Relaxed structures: Au(111) on La2O3(0001) (A-type sesquioxide structure)

The metal film is strained to fit the substrate, and the learned potential PET-MAD placed it. DFT then relaxed the substrate's upper half and the film's two nearest planes, with the rest of the film rigid.

The substrate's slab alone (28 La and 42 O atoms), relaxed in r2SCAN+rVV10:
70
Lattice="-9.8216 3.4023 0 1.9643 -10.207 0 0 0 31.3854" pbc="T T F"
O -1.959 -7.935 5.5
O -7.852 -4.532 5.5
O -3.923 -4.532 5.5
O 0.005 -4.532 5.5
O -5.888 -1.13 5.5
O -1.959 -1.13 5.5
O -7.852 2.272 5.5
La 0.018 -9.06 6.103
La -5.875 -5.658 6.103
La -1.947 -5.658 6.103
La -7.84 -2.256 6.103
La -3.911 -2.256 6.103
La 0.017 -2.256 6.103
La -5.875 1.147 6.103
O -3.948 -6.819 7.606
O -0.019 -6.819 7.606
O -5.912 -3.417 7.606
O -1.983 -3.417 7.606
O -7.876 -0.015 7.606
O -3.948 -0.015 7.606
O -0.019 -0.015 7.606
La -1.96 -7.936 9.084
La -7.853 -4.534 9.084
La -3.925 -4.534 9.084
La 0.004 -4.534 9.084
La -5.889 -1.131 9.084
La -1.96 -1.131 9.084
La -7.853 2.271 9.084
O 0 -9.073 9.743
O -5.893 -5.671 9.743
O -1.964 -5.671 9.743
O -7.857 -2.268 9.743
O -3.929 -2.268 9.743
O 0 -2.268 9.743
O -5.893 1.134 9.743
O -1.964 -7.939 11.527
O -7.857 -4.536 11.527
O -3.929 -4.536 11.527
O 0 -4.536 11.527
O -5.893 -1.134 11.527
O -1.964 -1.134 11.527
O -7.857 2.268 11.527
La 0.001 -9.075 12.184
La -5.892 -5.673 12.184
La -1.963 -5.673 12.184
La -7.856 -2.27 12.184
La -3.928 -2.27 12.184
La 0.001 -2.27 12.184
La -5.892 1.132 12.184
O 1.959 -10.2 13.665
O -3.934 -6.797 13.665
O -0.005 -6.797 13.665
O -5.898 -3.395 13.665
O -1.969 -3.395 13.665
O -7.862 0.007 13.665
O -3.934 0.007 13.665
La -1.966 -7.951 15.169
La -7.859 -4.549 15.169
La -3.93 -4.549 15.169
La -0.002 -4.549 15.169
La -5.895 -1.146 15.169
La -1.966 -1.146 15.169
La -7.859 2.256 15.169
O -0.003 -9.079 15.774
O -5.896 -5.677 15.774
O -1.968 -5.677 15.774
O -7.861 -2.274 15.774
O -3.932 -2.274 15.774
O -0.003 -2.274 15.774
O -5.896 1.128 15.774

The strained film alone (52 Au atoms), relaxed in r2SCAN+rVV10:
52
Lattice="-9.8216 3.4023 0 1.9643 -10.207 0 0 0 31.3854" pbc="T T F"
Au 0.712 -9.117 17.982
Au -0.497 -6.5 17.982
Au -3.368 -6.238 17.982
Au -6.239 -5.976 17.982
Au -1.706 -3.883 17.982
Au -4.577 -3.621 17.982
Au -7.447 -3.359 17.982
Au -0.044 -1.527 17.982
Au -2.914 -1.265 17.982
Au -5.785 -1.004 17.982
Au -8.656 -0.742 17.982
Au -4.123 1.352 17.982
Au -6.994 1.613 17.982
Au 0.861 -7.46 20.401
Au -2.01 -7.198 20.401
Au -4.881 -6.936 20.401
Au -7.752 -6.674 20.401
Au -0.348 -4.842 20.401
Au -3.219 -4.581 20.401
Au -6.09 -4.319 20.401
Au -1.557 -2.225 20.401
Au -4.428 -1.964 20.401
Au -7.299 -1.702 20.401
Au -2.766 0.392 20.401
Au -5.637 0.654 20.401
Au -8.508 0.915 20.401
Au -0.649 -8.156 22.763
Au -3.52 -7.894 22.763
Au 1.013 -5.801 22.763
Au -1.858 -5.539 22.763
Au -4.729 -5.277 22.763
Au -7.6 -5.015 22.763
Au -0.196 -3.183 22.763
Au -3.067 -2.922 22.763
Au -5.938 -2.66 22.763
Au -1.404 -0.566 22.763
Au -4.275 -0.305 22.763
Au -7.146 -0.043 22.763
Au -8.355 2.574 22.763
Au 0.711 -9.116 25.13
Au -0.498 -6.498 25.13
Au -3.369 -6.237 25.13
Au -6.24 -5.975 25.13
Au -1.707 -3.881 25.13
Au -4.578 -3.62 25.13
Au -7.449 -3.358 25.13
Au -0.045 -1.526 25.13
Au -2.915 -1.264 25.13
Au -5.786 -1.002 25.13
Au -8.657 -0.741 25.13
Au -4.124 1.353 25.13
Au -6.995 1.615 25.13
